Relaxed surfaces of LiGeCuZnS4 (I-4)

Miller indices refer to the conventional cell with roughly a = 5.5 Å, c = 10.2 Å. A slab's termination, or an adsorbate's site, needn't be the most stable one. Unless it was free, the lattice is the bulk crystal's, which may come from another functional.

A (110) slab with CO added as an adsorbate (1 C, 6 Cu, 6 Ge, 6 Li, 1 O, 24 S and 6 Zn atoms), relaxed in r2SCAN with the first 28 atoms held:
50
Lattice="7.7227 0 0 0 10.2949 0 0 0 25.7241" pbc="T T F"
S 0.143 4.151 5.738
S 3.841 9.284 5.666
Cu 2.616 7.766 6.47
Zn 1.201 2.581 6.707
S 5.613 1.362 7.626
S 6.009 6.659 7.552
Ge 3.908 10.24 7.605
Ge 7.656 5.256 7.665
Li 7.413 10.051 7.837
S 1.931 6.333 7.864
S 1.876 0.996 7.981
Li 4.119 5.326 7.973
S 7.704 3.864 9.467
S 3.941 9.025 9.523
Zn 5.795 2.482 9.645
Cu 5.756 7.61 9.606
Cu 1.868 2.57 9.68
Zn 2.015 7.747 9.721
S 3.831 3.786 9.771
S 7.696 8.873 9.871
S 1.81 1.271 11.588
Ge 3.851 5.094 11.597
Li 7.704 5.118 11.587
S 2.051 6.418 11.636
S 5.649 6.414 11.572
Ge 0.011 10.241 11.628
Li 3.88 10.266 11.637
S 5.935 1.266 11.653
S 3.888 3.722 13.342
Zn 1.847 2.608 13.492
S 0.027 8.955 13.476
Cu 5.805 2.441 13.63
S 7.628 3.843 13.65
Zn 5.791 7.626 13.598
Cu 1.977 7.706 13.562
S 3.859 9.011 13.761
Li 7.472 0.293 15.216
S 1.984 6.086 15.225
S 1.922 1.343 15.434
Li 4.187 4.898 15.367
Ge 3.85 0.141 15.54
Ge 7.676 5.016 15.574
S 5.997 6.469 15.602
S 5.522 1.518 15.689
Zn 2.594 7.733 16.448
Cu 1.691 2.525 17.319
S 0.044 3.978 17.451
S 3.614 9.303 17.456
C 2.724 2.173 18.77
O 3.367 2.023 19.692

A (110) slab (6 Cu, 6 Ge, 6 Li, 24 S and 6 Zn atoms), relaxed in r2SCAN with the first 28 atoms held:
48
Lattice="7.7227 0 0 0 10.2949 0 0 0 25.7241" pbc="T T F"
S 0.143 4.151 5.738
S 3.841 9.284 5.666
Cu 2.616 7.766 6.47
Zn 1.201 2.581 6.707
S 5.613 1.362 7.626
S 6.009 6.659 7.552
Ge 3.908 10.24 7.605
Ge 7.656 5.256 7.665
Li 7.413 10.051 7.837
S 1.931 6.333 7.864
S 1.876 0.996 7.981
Li 4.119 5.326 7.973
S 7.704 3.864 9.467
S 3.941 9.025 9.523
Zn 5.795 2.482 9.645
Cu 5.756 7.61 9.606
Cu 1.868 2.57 9.68
Zn 2.015 7.747 9.721
S 3.831 3.786 9.771
S 7.696 8.873 9.871
S 1.81 1.271 11.588
Ge 3.851 5.094 11.597
Li 7.704 5.118 11.587
S 2.051 6.418 11.636
S 5.649 6.414 11.572
Ge 0.011 10.241 11.628
Li 3.88 10.266 11.637
S 5.935 1.266 11.653
S 3.887 3.726 13.353
Zn 1.847 2.599 13.501
Cu 1.994 7.72 13.544
S 0.029 8.931 13.452
Cu 5.83 2.462 13.619
Zn 5.788 7.627 13.581
S 7.643 3.877 13.703
S 3.882 9.014 13.757
S 1.986 6.148 15.241
Li 7.46 0.174 15.256
S 1.925 1.181 15.354
Li 4.176 4.901 15.39
Ge 3.926 0.112 15.559
Ge 7.681 5.092 15.622
S 5.973 6.508 15.6
S 5.57 1.516 15.672
Zn 2.655 7.733 16.519
Cu 1.254 2.62 16.748
S 3.713 9.303 17.486
S 0.035 4.139 17.561

A (110) slab (6 Cu, 6 Ge, 6 Li, 24 S and 6 Zn atoms), relaxed in HSE06+D4 with the first 28 atoms held:
48
Lattice="7.7227 0 0 0 10.2949 0 0 0 25.7241" pbc="T T F"
S 0.143 4.151 5.738
S 3.841 9.284 5.666
Cu 2.616 7.766 6.47
Zn 1.201 2.581 6.707
S 5.613 1.362 7.626
S 6.009 6.659 7.552
Ge 3.908 10.24 7.605
Ge 7.656 5.256 7.665
Li 7.413 10.051 7.837
S 1.931 6.333 7.864
S 1.876 0.996 7.981
Li 4.119 5.326 7.973
S 7.704 3.864 9.467
S 3.941 9.025 9.523
Zn 5.795 2.482 9.645
Cu 5.756 7.61 9.606
Cu 1.868 2.57 9.68
Zn 2.015 7.747 9.721
S 3.831 3.786 9.771
S 7.696 8.873 9.871
S 1.81 1.271 11.588
Ge 3.851 5.094 11.597
Li 7.704 5.118 11.587
S 2.051 6.418 11.636
S 5.649 6.414 11.572
Ge 0.011 10.241 11.628
Li 3.88 10.266 11.637
S 5.935 1.266 11.653
S 3.88 3.748 13.346
S 0.021 8.962 13.448
Zn 1.845 2.616 13.483
Cu 1.994 7.747 13.523
Cu 5.83 2.484 13.608
Zn 5.788 7.65 13.555
S 7.652 3.909 13.668
S 3.892 9.045 13.723
Li 7.466 0.181 15.237
S 1.989 6.139 15.208
S 1.937 1.172 15.316
Li 4.178 4.956 15.326
Ge 3.931 0.123 15.515
Ge 7.681 5.115 15.57
S 5.977 6.52 15.566
S 5.58 1.504 15.662
Zn 2.653 7.735 16.487
Cu 1.278 2.626 16.73
S 3.727 9.318 17.434
S 0.027 4.167 17.5
